Relaxed point defects in InGaAs2 (I-42d)

Each is one defect in a periodic cell, named by the atoms that it adds and removes. Nearby atoms may have rearranged, and its site needn't be the most stable one. Unless it was free, the lattice is the bulk crystal's, which may come from another functional.

One As vacancy (As23Ga12In12, charge +3), relaxed in r2SCAN+rVV10:
47
Lattice="2.9376 -8.8129 -5.8271 2.9376 8.8129 -5.8271 8.8129 -2.9376 5.8271" pbc="T T T"
In 5.898 -2.964 -8.795
In 5.597 3.19 -8.467
Ga 9.072 -0.316 -8.402
As 4.359 -4.542 -7.32
As 4.404 1.255 -7.284
As 7.294 -1.374 -7.234
Ga 6.153 -5.564 -6.139
In 2.956 -2.88 -5.851
In 8.83 -2.984 -5.784
Ga 5.901 0.022 -5.785
Ga 11.739 -0.019 -5.786
In 8.805 2.93 -5.78
Ga 5.853 5.858 -5.795
As 10.415 -1.466 -4.358
As 4.549 -1.445 -4.382
As 4.567 4.37 -4.375
As 7.174 -4.433 -4.299
As 13.03 -4.438 -4.33
As 7.218 1.461 -4.35
In 2.92 0.025 -2.963
In 8.87 -5.915 -2.941
Ga 5.844 -2.888 -2.934
Ga 11.707 -2.935 -2.93
In 8.819 -0.003 -2.888
Ga 5.92 2.943 -2.93
As 10.258 -10.07 -1.489
As 10.262 -4.259 -1.475
As 1.518 -1.627 -1.483
As 7.329 -1.622 -1.469
As 4.438 1.587 -1.501
As 10.309 1.616 -1.47
As 7.353 4.264 -1.458
As 7.377 -7.449 -1.419
As 4.45 -4.226 -1.423
In 11.455 5.629 -0.281
Ga 8.782 -2.957 -0.039
In 5.926 0.022 -0.009
In 11.744 -0.011 -0.005
Ga 8.823 2.916 -0.043
As 10.13 -7.297 1.401
As 10.122 -1.497 1.405
As 4.241 -1.417 1.411
As 7.529 1.463 1.435
As 7.485 -4.388 1.453
Ga 8.843 -0.035 2.843
Ga 8.796 -5.858 2.895
In 5.85 -2.93 2.88

One As vacancy (As23Ga12In12, charge -3), relaxed in r2SCAN+rVV10:
47
Lattice="2.9376 -8.8129 -5.8271 2.9376 8.8129 -5.8271 8.8129 -2.9376 5.8271" pbc="T T T"
In 6.197 2.333 -8.948
In 5.837 -2.927 -8.698
As 7.384 -1.238 -7.362
As 4.379 1.293 -7.263
As 4.471 -4.661 -7.227
In 2.94 -3.056 -5.811
In 8.722 -2.951 -5.84
Ga 5.849 -0.068 -5.844
In 2.954 2.958 -5.827
In 3.181 -8.298 -5.558
Ga 5.636 -6.469 -5.629
As 7.074 -4.543 -4.47
As 13.155 -4.33 -4.437
As 4.545 -1.528 -4.359
As 10.439 -1.513 -4.394
As 7.223 1.45 -4.419
As 4.565 4.452 -4.384
Ga 5.622 -8.245 -3.043
Ga 5.902 2.929 -2.977
In 8.769 -5.852 -2.939
Ga 5.869 -3.055 -2.933
Ga 11.766 -3.004 -2.911
In 2.95 -0.018 -2.906
In 8.829 -0.022 -2.942
As 10.279 -10.095 -1.48
As 4.32 -4.374 -1.548
As 7.349 -1.674 -1.49
As 4.445 1.635 -1.515
As 10.279 1.632 -1.473
As 7.336 4.305 -1.501
As 7.373 -7.475 -1.412
As 10.293 -4.315 -1.436
As 1.396 -1.475 -1.342
Ga 2.951 -2.895 -0.064
In 5.865 -0.014 -0.063
Ga 8.873 -8.767 0.038
In 5.905 -5.819 -0.019
Ga 8.831 -2.951 -0.002
Ga 8.834 3.012 -0.017
As 4.104 -1.285 1.441
As 7.479 1.507 1.401
As 7.487 -4.367 1.494
As 10.129 -1.448 1.456
As 10.267 -7.467 1.621
In 5.799 -2.797 2.879
Ga 8.798 0.072 2.906
Ga 8.89 -5.842 2.962

One As vacancy (As23Ga12In12, charge +1), relaxed in r2SCAN+rVV10:
47
Lattice="2.9376 -8.8129 -5.8271 2.9376 8.8129 -5.8271 8.8129 -2.9376 5.8271" pbc="T T T"
In 5.846 -2.934 -8.813
Ga 8.97 -0.294 -8.523
As 4.33 -4.521 -7.336
As 4.412 1.309 -7.324
As 7.267 -1.377 -7.233
Ga 6.087 -5.588 -6.122
Ga 5.834 5.821 -5.906
In 8.842 -2.952 -5.801
Ga 5.815 0.021 -5.809
In 8.751 2.961 -5.846
In 3.123 -8.429 -5.437
As 13.113 -4.327 -4.402
As 4.511 -1.472 -4.367
As 10.44 -1.474 -4.35
As 7.188 1.452 -4.372
As 4.551 4.391 -4.383
As 7.171 -4.41 -4.331
In 3.033 -6.216 -3.233
In 8.826 -5.917 -2.937
Ga 11.74 -2.985 -2.896
Ga 5.797 -2.947 -2.904
In 2.863 -0.024 -2.932
In 8.804 -0.015 -2.916
Ga 5.895 2.944 -2.942
Ga 11.76 3.001 -2.821
As 4.302 -4.393 -1.61
As 7.323 -7.48 -1.46
As 10.236 -4.274 -1.466
As 7.299 -1.629 -1.47
As 4.407 1.583 -1.512
As 10.277 1.615 -1.461
As 7.341 4.266 -1.466
As 10.326 -10.119 -1.402
As 1.414 -1.469 -1.294
Ga 8.822 -8.795 0.016
In 11.692 -5.868 0.021
Ga 8.775 -2.945 -0.026
In 5.905 0.035 0.004
In 11.767 -0.002 -0.038
Ga 8.862 2.989 -0.028
As 7.488 -4.426 1.441
As 4.261 -1.498 1.392
As 10.121 -1.472 1.406
As 7.532 1.503 1.431
As 10.153 -7.359 1.519
Ga 8.782 -0.041 2.869
In 5.925 -2.933 2.954

One As vacancy (As23Ga12In12, charge -1), relaxed in r2SCAN+rVV10:
47
Lattice="2.9376 -8.8129 -5.8271 2.9376 8.8129 -5.8271 8.8129 -2.9376 5.8271" pbc="T T T"
In 5.87 0.307 -11.217
In 5.818 2.552 -9.13
In 5.879 -3.003 -8.584
As 7.405 -1.101 -7.515
As 4.364 1.324 -7.284
As 4.516 -4.78 -7.061
In 8.779 -2.807 -5.957
Ga 5.888 -0.009 -5.896
In 2.994 -3.022 -5.804
Ga 5.998 -6.293 -5.411
As 7.238 -4.362 -4.419
As 4.58 -1.475 -4.377
As 10.446 -1.468 -4.414
As 7.188 1.461 -4.386
As 4.546 4.416 -4.355
As 13.069 -4.479 -4.288
Ga 5.91 -8.369 -3.443
In 8.83 -0.008 -2.951
In 8.844 -5.804 -2.906
Ga 5.866 -2.995 -2.926
Ga 11.733 -2.977 -2.898
In 2.959 -0.014 -2.881
Ga 5.882 2.938 -2.922
Ga 11.725 3.037 -2.83
As 4.265 -4.417 -1.685
As 7.289 -7.435 -1.56
As 7.398 -1.682 -1.495
As 7.328 4.282 -1.453
As 10.278 -10.134 -1.419
As 10.33 -4.287 -1.395
As 4.468 1.578 -1.424
As 10.253 1.631 -1.447
As 1.381 -1.442 -1.3
Ga 8.778 -8.743 -0.063
In 5.804 -5.845 -0.075
Ga 2.892 -2.983 -0.111
Ga 8.84 -2.958 0.021
In 5.965 -0.064 -0.035
In 11.741 0.021 0.011
Ga 8.79 2.944 0.029
As 4.225 -1.48 1.342
As 7.436 -4.397 1.427
As 10.093 -7.315 1.485
As 10.147 -1.471 1.48
As 7.503 1.454 1.504
In 5.844 -2.891 2.915
Ga 8.855 -0.003 2.987

One As vacancy (As23Ga12In12, charge -2, atomic moments summing to 0.6 μB), relaxed in r2SCAN+rVV10:
47
Lattice="2.9376 -8.8129 -5.8271 2.9376 8.8129 -5.8271 8.8129 -2.9376 5.8271" pbc="T T T"
In 5.845 -2.864 -8.793
In 6.329 2.348 -8.845
Ga 8.541 0.333 -8.634
As 4.403 -4.537 -7.37
As 4.409 1.295 -7.278
As 7.33 -1.34 -7.238
Ga 5.55 -6.241 -5.902
In 8.728 -3.037 -5.786
Ga 5.812 -0.062 -5.802
Ga 11.814 0 -5.751
In 2.969 2.953 -5.836
In 3.364 -8.224 -5.661
As 7.006 -4.607 -4.453
As 13.218 -4.216 -4.495
As 4.513 -1.549 -4.366
As 10.411 -1.53 -4.364
As 7.203 1.446 -4.397
As 4.569 4.451 -4.384
Ga 5.892 2.941 -2.964
In 8.747 -5.896 -2.946
Ga 5.845 -3.053 -2.932
Ga 11.781 -2.998 -2.915
In 2.925 -0.035 -2.945
In 8.805 -0.024 -2.917
As 10.303 -10.079 -1.473
As 4.351 -4.354 -1.491
As 10.264 -4.312 -1.472
As 7.306 -1.665 -1.478
As 4.404 1.622 -1.545
As 10.293 1.622 -1.475
As 7.347 4.298 -1.498
As 7.378 -7.496 -1.37
As 1.43 -1.503 -1.357
In 11.704 -5.98 -0.004
In 5.913 -5.829 0.028
Ga 2.955 -2.891 -0.034
Ga 8.817 -2.948 -0.019
In 5.833 0.016 -0.049
Ga 8.891 3.05 -0.03
As 10.121 -1.446 1.432
As 7.484 1.544 1.358
As 7.518 -4.378 1.511
As 4.097 -1.269 1.488
As 10.317 -7.519 1.626
Ga 8.756 0.078 2.848
In 5.825 -2.805 2.903
Ga 8.914 -5.881 2.961

One As vacancy (As23Ga12In12, charge -4, atomic moments summing to 0.6 μB), relaxed in r2SCAN+rVV10:
47
Lattice="2.9376 -8.8129 -5.8271 2.9376 8.8129 -5.8271 8.8129 -2.9376 5.8271" pbc="T T T"
In 5.814 -2.926 -8.699
As 7.386 -1.259 -7.371
As 4.443 1.345 -7.33
As 4.456 -4.639 -7.215
Ga 5.859 -0.051 -5.879
In 2.934 -3.018 -5.814
In 8.735 -2.944 -5.832
In 2.974 2.932 -5.844
In 3.3 -8.404 -5.483
Ga 5.527 -6.409 -5.484
As 7.1 -4.508 -4.448
As 13.13 -4.338 -4.439
As 4.551 -1.492 -4.363
As 10.448 -1.49 -4.403
As 7.218 1.458 -4.42
As 4.556 4.439 -4.374
Ga 5.531 -8.312 -3.218
In 3.328 -6.314 -3.232
In 8.754 -5.858 -2.912
Ga 5.887 -3.017 -2.926
Ga 11.781 -2.97 -2.916
In 2.957 -0.009 -2.871
In 8.835 -0.006 -2.945
Ga 5.872 2.903 -2.946
As 7.319 -7.542 -1.488
As 4.353 -4.346 -1.533
As 7.358 -1.641 -1.476
As 10.281 1.633 -1.459
As 7.334 4.282 -1.49
As 10.333 -10.162 -1.424
As 10.291 -4.281 -1.442
As 1.407 -1.531 -1.372
As 4.387 1.67 -1.436
In 5.922 -5.855 -0.054
Ga 2.966 -2.921 -0.059
Ga 8.87 -8.763 -0.016
Ga 8.835 -2.936 0.012
In 5.833 -0.018 -0.045
Ga 8.812 2.985 0.011
As 7.458 1.483 1.431
As 7.482 -4.383 1.473
As 4.138 -1.362 1.457
As 10.139 -1.443 1.472
As 10.217 -7.428 1.569
Ga 8.875 -5.854 2.928
In 5.834 -2.826 2.902
Ga 8.785 0.054 2.942

One Ga vacancy (As24Ga11In12, charge -3), loosely relaxed in r2SCAN+rVV10:
47
Lattice="2.9376 -8.8129 -5.8271 2.9376 8.8129 -5.8271 8.8129 -2.9376 5.8271" pbc="T T T"
In 5.888 -0.002 -11.626
In 5.976 -2.858 -8.664
Ga 8.761 -0.107 -8.692
In 5.781 2.851 -8.653
As 4.417 -4.526 -7.275
As 7.199 -1.131 -7.118
As 4.539 1.141 -7.107
In 8.742 -2.872 -5.926
In 2.993 2.88 -5.917
Ga 5.876 -5.888 -5.83
Ga 5.876 5.836 -5.834
In 3.018 -2.872 -5.722
In 8.728 2.854 -5.741
As 6.983 1.293 -4.563
As 4.753 -1.314 -4.534
As 7.19 -4.39 -4.373
As 10.394 -1.46 -4.389
As 4.538 4.399 -4.358
As 4.562 -7.343 -4.338
As 13.068 -4.387 -4.321
Ga 5.769 -2.899 -2.975
In 3.026 -0.089 -2.994
In 8.72 0.086 -3.016
Ga 5.967 2.873 -3.001
In 8.805 -5.853 -2.903
Ga 11.789 -2.807 -2.861
Ga 11.748 2.927 -2.912
As 10.291 -10.128 -1.453
As 7.322 -7.488 -1.47
As 4.406 -4.297 -1.46
As 10.317 -4.257 -1.454
As 1.48 -1.612 -1.462
As 7.346 -1.633 -1.499
As 4.408 1.623 -1.49
As 10.259 1.606 -1.465
As 7.336 4.253 -1.455
Ga 8.791 -8.797 -0.005
Ga 8.823 -2.933 -0.024
In 5.886 -0.003 -0.041
Ga 8.835 2.964 0.012
As 7.49 -4.423 1.432
As 4.272 -1.475 1.439
As 10.15 -7.349 1.464
As 10.158 -1.476 1.459
As 7.492 1.47 1.457
In 5.884 -2.951 2.908
Ga 8.845 0.005 2.912

One Ga vacancy (As24Ga11In12, charge -2, atomic moments summing to 0.6 μB), loosely relaxed in r2SCAN+rVV10:
47
Lattice="2.9376 -8.8129 -5.8271 2.9376 8.8129 -5.8271 8.8129 -2.9376 5.8271" pbc="T T T"
In 5.943 -2.869 -8.675
Ga 8.766 -0.077 -8.7
In 5.815 2.861 -8.666
As 4.41 -4.526 -7.274
As 7.197 -1.136 -7.151
As 4.537 1.149 -7.146
In 8.746 -2.872 -5.883
In 2.991 2.879 -5.866
In 2.955 -8.812 -5.812
Ga 5.883 -5.884 -5.842
Ga 5.875 5.841 -5.83
In 3.015 -2.878 -5.713
In 8.736 2.86 -5.741
As 4.76 -1.303 -4.561
As 6.982 1.304 -4.573
As 4.567 -7.337 -4.359
As 7.183 -4.387 -4.376
As 13.069 -4.396 -4.351
As 10.404 -1.45 -4.377
As 4.551 4.399 -4.352
Ga 5.772 -2.886 -2.968
In 3.03 -0.098 -2.997
In 8.712 0.089 -3.005
Ga 5.963 2.869 -2.978
In 8.806 -5.857 -2.903
Ga 11.783 -2.865 -2.866
Ga 11.746 2.93 -2.901
As 10.292 -10.126 -1.456
As 7.328 -7.483 -1.467
As 4.412 -4.285 -1.459
As 1.485 -1.613 -1.465
As 7.343 -1.628 -1.496
As 4.408 1.613 -1.494
As 10.266 1.594 -1.464
As 7.336 4.265 -1.459
As 10.304 -4.267 -1.449
Ga 8.802 -8.797 0
Ga 8.818 -2.934 -0.017
In 5.876 -0.004 -0.031
Ga 8.822 2.949 0.014
As 7.49 -4.424 1.432
As 4.266 -1.478 1.448
As 10.145 -7.348 1.473
As 10.153 -1.484 1.464
As 7.487 1.466 1.455
In 5.89 -2.945 2.909
Ga 8.841 0.01 2.918

One In vacancy (As24Ga12In11, charge -3), loosely relaxed in r2SCAN+rVV10:
47
Lattice="2.9376 -8.8129 -5.8271 2.9376 8.8129 -5.8271 8.8129 -2.9376 5.8271" pbc="T T T"
In 5.784 -2.858 -8.843
As 4.425 -4.544 -7.315
As 7.334 -1.318 -7.319
As 4.4 1.318 -7.317
In 8.812 -2.933 -5.856
Ga 5.802 -5.936 -5.783
In 2.941 -2.969 -5.822
Ga 5.861 -0.006 -5.85
In 2.944 2.922 -5.814
As 4.368 -7.569 -4.652
As 13.256 -4.203 -4.61
As 7.185 -4.413 -4.388
As 10.435 -1.472 -4.378
As 7.196 1.464 -4.371
As 4.558 4.421 -4.365
As 4.527 -1.452 -4.344
In 3.019 -5.987 -3.053
Ga 5.798 -8.736 -3.032
Ga 11.821 -3.031 -3.01
In 8.807 -5.877 -2.909
Ga 5.871 -2.949 -2.919
In 8.835 0.001 -2.907
Ga 5.873 2.944 -2.907
In 2.839 -0.084 -2.796
As 7.314 -7.504 -1.481
As 4.387 -4.3 -1.493
As 10.3 -4.255 -1.465
As 4.39 1.618 -1.456
As 7.376 4.252 -1.455
As 7.346 -1.621 -1.446
As 10.293 1.628 -1.445
As 10.484 -10.286 -1.21
As 1.28 -1.456 -1.191
Ga 8.859 -8.859 -0.086
Ga 2.899 -2.902 -0.072
In 5.9 -5.856 0.011
Ga 8.83 -2.944 0.023
In 5.859 0.006 0.022
Ga 8.882 2.995 0.076
As 10.12 -7.36 1.47
As 7.515 -4.41 1.503
As 4.273 -1.501 1.488
As 10.129 -1.462 1.5
As 7.506 1.47 1.469
Ga 8.935 -5.824 3.007
In 5.977 -2.844 3.021
Ga 8.715 -0.05 3.007

One interstitial As atom (As25Ga12In12, charge +1), relaxed in r2SCAN+rVV10:
49
Lattice="2.9376 -8.8129 -5.8271 2.9376 8.8129 -5.8271 8.8129 -2.9376 5.8271" pbc="T T T"
In 6.918 -2.931 -8.77
In 5.867 2.917 -8.759
As 3.981 -4.644 -7.168
As 7.568 -1.121 -7.165
As 4.379 1.385 -7.224
Ga 5.806 -5.812 -5.938
In 8.912 -2.927 -5.781
Ga 5.816 0.01 -5.837
Ga 11.75 -0.037 -5.837
In 2.958 8.657 -5.752
As 4.961 4.232 -4.635
As 7.193 -4.389 -4.485
As 4.547 -7.335 -4.429
As 4.519 -1.464 -4.395
As 7.287 1.356 -4.4
As 12.868 -4.447 -4.299
As 10.491 -1.482 -4.315
Ga 5.979 -8.71 -2.991
In 8.793 -5.837 -2.977
Ga 5.924 -2.932 -3.025
Ga 5.968 2.787 -2.978
In 8.733 5.798 -2.989
In 8.857 -0.053 -2.873
In 2.862 -0.015 -2.947
Ga 11.687 2.903 -2.917
Ga 11.731 -2.9 -2.78
As 4.527 -4.299 -1.599
As 4.314 1.668 -1.569
As 7.426 -7.474 -1.485
As 10.17 -4.2 -1.461
As 1.467 -1.686 -1.484
As 7.27 -1.588 -1.482
As 7.252 4.234 -1.528
As 10.153 -10.366 -1.366
As 10.235 1.642 -1.422
Ga 3.13 -2.928 -0.202
In 5.785 0.069 -0.092
Ga 8.66 2.935 -0.053
In 5.892 -5.915 -0.039
Ga 8.709 -2.899 -0.012
In 11.561 -5.76 0.083
In 11.688 0.092 0.104
As 7.466 -4.432 1.436
As 4.268 -1.455 1.388
As 7.397 1.421 1.444
As 10.074 -7.376 1.49
As 10.049 -1.473 1.464
As 10.505 2.114 2.323
Ga 8.554 -0.205 2.952

One interstitial As atom (As25Ga12In12, charge +3), loosely relaxed in r2SCAN+rVV10:
49
Lattice="2.9376 -8.8129 -5.8271 2.9376 8.8129 -5.8271 8.8129 -2.9376 5.8271" pbc="T T T"
In 6.073 -2.792 -8.548
As 4.573 1.177 -7.407
As 4.356 -4.546 -7.305
As 7.514 -1.195 -7.184
In 3.13 2.738 -6.013
Ga 5.904 -5.891 -5.87
Ga 5.947 -0.002 -5.76
Ga 11.706 0.002 -5.789
In 2.998 8.735 -5.815
In 8.834 -2.919 -5.723
As 4.564 -7.333 -4.418
As 13.051 -4.493 -4.376
As 7.152 -4.397 -4.373
As 4.559 -1.459 -4.384
As 7.246 1.509 -4.353
As 4.489 4.393 -4.41
As 10.451 -1.462 -4.296
Ga 5.936 -8.749 -2.98
In 2.993 -5.854 -2.96
Ga 5.838 2.919 -2.963
In 8.789 -5.786 -2.857
Ga 11.732 -2.989 -2.896
Ga 5.822 -2.942 -2.908
In 2.992 0.031 -2.906
In 8.788 -0.015 -2.868
As 7.215 4.371 -1.566
As 7.384 -7.496 -1.477
As 7.324 -1.65 -1.474
As 1.503 -1.603 -1.508
As 4.447 1.632 -1.456
As 4.396 -4.274 -1.437
As 10.273 -4.214 -1.407
As 10.309 1.604 -1.408
As 10.154 -10.28 -1.324
Ga 8.657 3.081 -0.189
In 5.912 -5.873 -0.034
In 11.707 -5.838 0.032
Ga 2.918 -2.931 -0.04
Ga 8.771 -2.911 0.004
In 5.88 -0.045 -0.049
As 4.234 -1.455 1.418
As 10.124 -7.367 1.468
As 7.502 -4.413 1.462
As 10.122 -1.41 1.47
As 7.486 1.495 1.467
As 10.186 1.469 1.47
In 5.848 -2.932 2.82
Ga 8.852 -5.851 2.902
Ga 8.637 -0.167 3.097

One interstitial As atom (As25Ga12In12, charge -1), loosely relaxed in r2SCAN+rVV10:
49
Lattice="2.9376 -8.8129 -5.8271 2.9376 8.8129 -5.8271 8.8129 -2.9376 5.8271" pbc="T T T"
In 5.84 -2.728 -8.963
Ga 8.829 -0.192 -8.682
As 4.41 1.365 -7.343
As 7.293 -1.398 -7.233
As 3.834 -5.046 -6.285
Ga 5.873 0.063 -5.87
In 8.861 -2.971 -5.849
In 2.986 -2.738 -5.676
Ga 5.956 -5.857 -5.531
As 13.025 -4.226 -4.553
As 4.595 4.504 -4.516
As 10.428 -1.403 -4.427
As 7.163 1.525 -4.392
As 7.347 -4.371 -4.256
As 4.602 -1.291 -4.287
As 4.647 -7.499 -4.241
In 2.968 -5.878 -3.015
Ga 5.919 -2.883 -2.974
Ga 11.746 -2.868 -2.992
In 8.787 0.034 -2.953
Ga 5.804 3.018 -2.988
In 8.85 -5.991 -2.874
In 2.843 0.132 -2.945
Ga 11.682 2.937 -2.904
As 2.021 3.773 -2.582
As 10.356 -10.029 -1.609
As 4.461 -4.257 -1.578
As 10.382 -4.341 -1.577
As 7.351 4.313 -1.584
As 7.331 -7.567 -1.457
As 1.471 -1.601 -1.526
As 7.359 -1.622 -1.486
As 4.3 1.754 -1.486
As 10.23 1.639 -1.449
Ga 8.827 -3.109 -0.199
In 5.769 0.023 -0.18
In 5.86 -5.888 -0.06
Ga 3.008 -2.936 -0.145
In 0.084 0.125 -0.117
Ga 8.757 3.012 -0.075
Ga 8.894 -8.782 -0.037
In 11.744 0.018 -0.026
As 10.06 -1.609 1.19
As 7.355 1.52 1.249
As 7.497 -4.446 1.372
As 4.282 -1.494 1.376
As 10.096 -7.276 1.492
Ga 8.733 0.001 2.474
In 5.948 -2.894 2.821

One interstitial As atom (As25Ga12In12, charge -3), loosely relaxed in r2SCAN+rVV10:
49
Lattice="2.9376 -8.8129 -5.8271 2.9376 8.8129 -5.8271 8.8129 -2.9376 5.8271" pbc="T T T"
In 5.834 -2.954 -8.683
Ga 8.82 -0.07 -8.71
As 4.457 1.356 -7.339
As 4.584 -4.672 -7.155
As 7.388 -1.402 -7.229
Ga 5.907 0.003 -5.881
In 2.965 2.953 -5.856
Ga 5.768 5.901 -5.739
Ga 6.141 -5.774 -5.574
In 8.666 -3.138 -5.611
As 8.549 -5.909 -5.53
As 4.509 -1.526 -4.57
As 13.137 -4.399 -4.402
As 10.43 -1.51 -4.42
As 7.196 1.49 -4.405
As 4.643 -7.346 -4.347
As 4.516 4.397 -4.296
As 6.879 -4.065 -3.815
In 2.833 -0.191 -3.235
In 3.015 -5.834 -2.955
In 8.789 -5.836 -2.96
Ga 11.812 -2.922 -2.975
In 8.817 -0.006 -2.969
Ga 5.796 2.813 -2.824
Ga 5.602 -2.536 -2.656
As 4.133 1.36 -1.738
As 7.423 4.3 -1.551
As 10.358 -10.15 -1.521
As 7.362 -7.506 -1.477
As 10.315 -4.239 -1.546
As 1.454 -1.647 -1.52
As 10.286 1.618 -1.5
As 4.302 -4.172 -1.358
As 7.274 -1.383 -1.347
In 11.74 -5.977 -0.163
Ga 8.774 -2.914 -0.184
Ga 8.834 -8.867 -0.06
In 5.876 -5.857 -0.059
In 0.074 0.027 -0.027
Ga 8.791 2.902 0.02
In 5.852 0.281 0.1
As 7.567 -4.405 1.328
As 10.136 -1.55 1.293
As 10.147 -7.372 1.401
As 4.287 -1.42 1.423
As 7.831 1.382 1.715
In 5.953 -2.954 2.794
Ga 8.809 -5.902 2.854
Ga 9.128 -0.134 2.962

One interstitial As atom (As25Ga12In12, charge +2, atomic moments summing to 0.6 μB), loosely relaxed in r2SCAN+rVV10:
49
Lattice="2.9376 -8.8129 -5.8271 2.9376 8.8129 -5.8271 8.8129 -2.9376 5.8271" pbc="T T T"
In 6.167 -2.873 -8.606
As 4.541 1.205 -7.375
As 4.315 -4.536 -7.338
As 7.492 -1.222 -7.185
Ga 5.865 -5.873 -5.909
In 3.177 2.82 -5.929
Ga 5.928 -0.004 -5.77
Ga 11.719 -0.007 -5.781
In 2.988 8.72 -5.806
In 8.857 -2.933 -5.743
As 4.572 -7.343 -4.42
As 7.128 -4.375 -4.42
As 4.516 -1.443 -4.396
As 4.693 4.397 -4.409
As 13.072 -4.517 -4.341
As 10.473 -1.49 -4.292
As 7.28 1.452 -4.338
Ga 5.926 -8.761 -2.955
In 2.991 -5.867 -2.958
Ga 5.83 -2.922 -2.955
In 2.917 0.057 -2.95
In 8.699 -5.815 -2.901
Ga 11.74 -3.016 -2.875
Ga 5.934 2.897 -2.947
In 8.835 -0.043 -2.835
As 4.444 -4.278 -1.476
As 1.527 -1.615 -1.484
As 7.266 -1.609 -1.466
As 4.393 1.661 -1.528
As 7.282 4.325 -1.518
As 7.357 -7.501 -1.435
As 10.208 -4.23 -1.445
As 10.327 1.605 -1.385
As 10.191 -10.255 -1.329
Ga 3.023 -2.924 -0.053
In 5.779 0.014 -0.059
Ga 8.639 2.989 -0.078
In 5.907 -5.869 0.006
In 11.68 -5.823 -0.004
Ga 8.744 -2.885 -0.022
As 4.257 -1.454 1.445
As 10.078 -1.375 1.437
As 10.13 -7.36 1.471
As 7.516 -4.399 1.474
As 7.323 1.487 1.458
As 10.277 1.495 1.519
Ga 8.854 -5.854 2.923
In 5.868 -2.936 2.862
Ga 8.556 -0.088 2.999

One interstitial Ga atom (As24Ga13In12, charge +3), relaxed in r2SCAN+rVV10:
49
Lattice="2.9376 -8.8129 -5.8271 2.9376 8.8129 -5.8271 8.8129 -2.9376 5.8271" pbc="T T T"
In 5.896 -2.914 -8.696
Ga 8.807 0 -8.729
As 7.359 -1.298 -7.262
As 4.449 1.316 -7.307
As 4.438 -4.526 -7.25
In 2.957 -8.775 -5.775
Ga 5.863 -5.859 -5.805
In 2.943 -2.948 -5.807
In 8.829 -2.908 -5.84
Ga 5.892 0.01 -5.843
In 3.139 2.956 -5.795
As 7.211 -4.369 -4.393
As 10.476 -1.485 -4.385
As 4.559 -1.439 -4.393
As 7.179 1.507 -4.396
As 4.593 -7.333 -4.349
As 13.12 -4.372 -4.312
As 4.608 4.475 -4.313
In 8.834 0.019 -3.09
Ga 5.825 -2.952 -2.986
In 2.999 -5.862 -2.899
Ga 11.766 -2.919 -2.906
Ga 5.93 2.971 -2.913
In 8.716 -5.795 -2.834
In 3.029 -0.049 -2.831
As 7.365 -7.526 -1.454
As 10.327 -4.262 -1.459
As 4.404 1.696 -1.474
As 10.282 -10.146 -1.412
As 4.445 -4.226 -1.435
As 1.445 -1.598 -1.43
As 7.351 -1.596 -1.408
As 10.316 1.632 -1.415
As 7.358 4.282 -1.443
Ga 8.837 0.033 -0.096
Ga 8.837 -8.806 0.005
In 5.906 -5.887 -0.028
Ga 8.806 -3.059 0.015
Ga 2.962 -2.914 -0.015
In 5.712 0.013 0.041
Ga 8.858 3.081 0.023
As 10.171 -7.375 1.468
As 7.468 -4.439 1.487
As 4.237 -1.5 1.52
As 10.113 -1.446 1.469
As 7.527 1.475 1.477
Ga 8.921 -5.841 2.833
In 5.903 -2.929 2.94
Ga 8.819 0.008 3.05

One interstitial Ga atom (As24Ga13In12, charge +1), relaxed in r2SCAN+rVV10:
49
Lattice="2.9376 -8.8129 -5.8271 2.9376 8.8129 -5.8271 8.8129 -2.9376 5.8271" pbc="T T T"
In 6.005 -2.825 -8.568
As 4.546 1.212 -7.39
As 4.377 -4.552 -7.257
As 7.479 -1.241 -7.186
In 3.093 2.783 -5.99
Ga 5.888 -5.879 -5.841
In 8.852 -2.941 -5.753
Ga 5.92 -0.007 -5.783
Ga 11.728 0.001 -5.803
Ga 5.862 5.868 -5.846
In 2.958 8.772 -5.81
As 4.577 -7.35 -4.398
As 7.17 -4.391 -4.365
As 4.552 -1.454 -4.367
As 7.204 1.496 -4.351
As 4.533 4.404 -4.386
As 13.076 -4.431 -4.348
As 10.444 -1.457 -4.315
In 2.989 -5.854 -2.964
Ga 5.918 -8.781 -2.94
In 8.784 -5.834 -2.888
Ga 11.744 -2.967 -2.917
Ga 5.857 -2.924 -2.91
In 2.934 0.008 -2.908
In 8.794 0 -2.897
Ga 5.846 2.94 -2.946
As 7.358 -7.49 -1.45
As 4.405 -4.257 -1.453
As 1.467 -1.624 -1.474
As 7.333 -1.621 -1.454
As 4.405 1.636 -1.475
As 10.3 1.606 -1.465
As 7.28 4.32 -1.523
As 10.214 -10.208 -1.387
As 10.281 -4.245 -1.443
Ga 8.72 3.022 -0.097
In 5.876 -5.876 -0.009
In 11.734 -5.859 0.026
Ga 8.797 -2.939 -0.009
In 5.853 -0.002 -0.034
As 7.489 -4.408 1.448
As 4.24 -1.459 1.431
As 10.134 -1.467 1.437
Ga 10.278 1.454 1.446
As 10.127 -7.347 1.463
As 7.429 1.492 1.458
Ga 8.812 -5.87 2.892
In 5.861 -2.927 2.856
Ga 8.696 -0.087 2.995
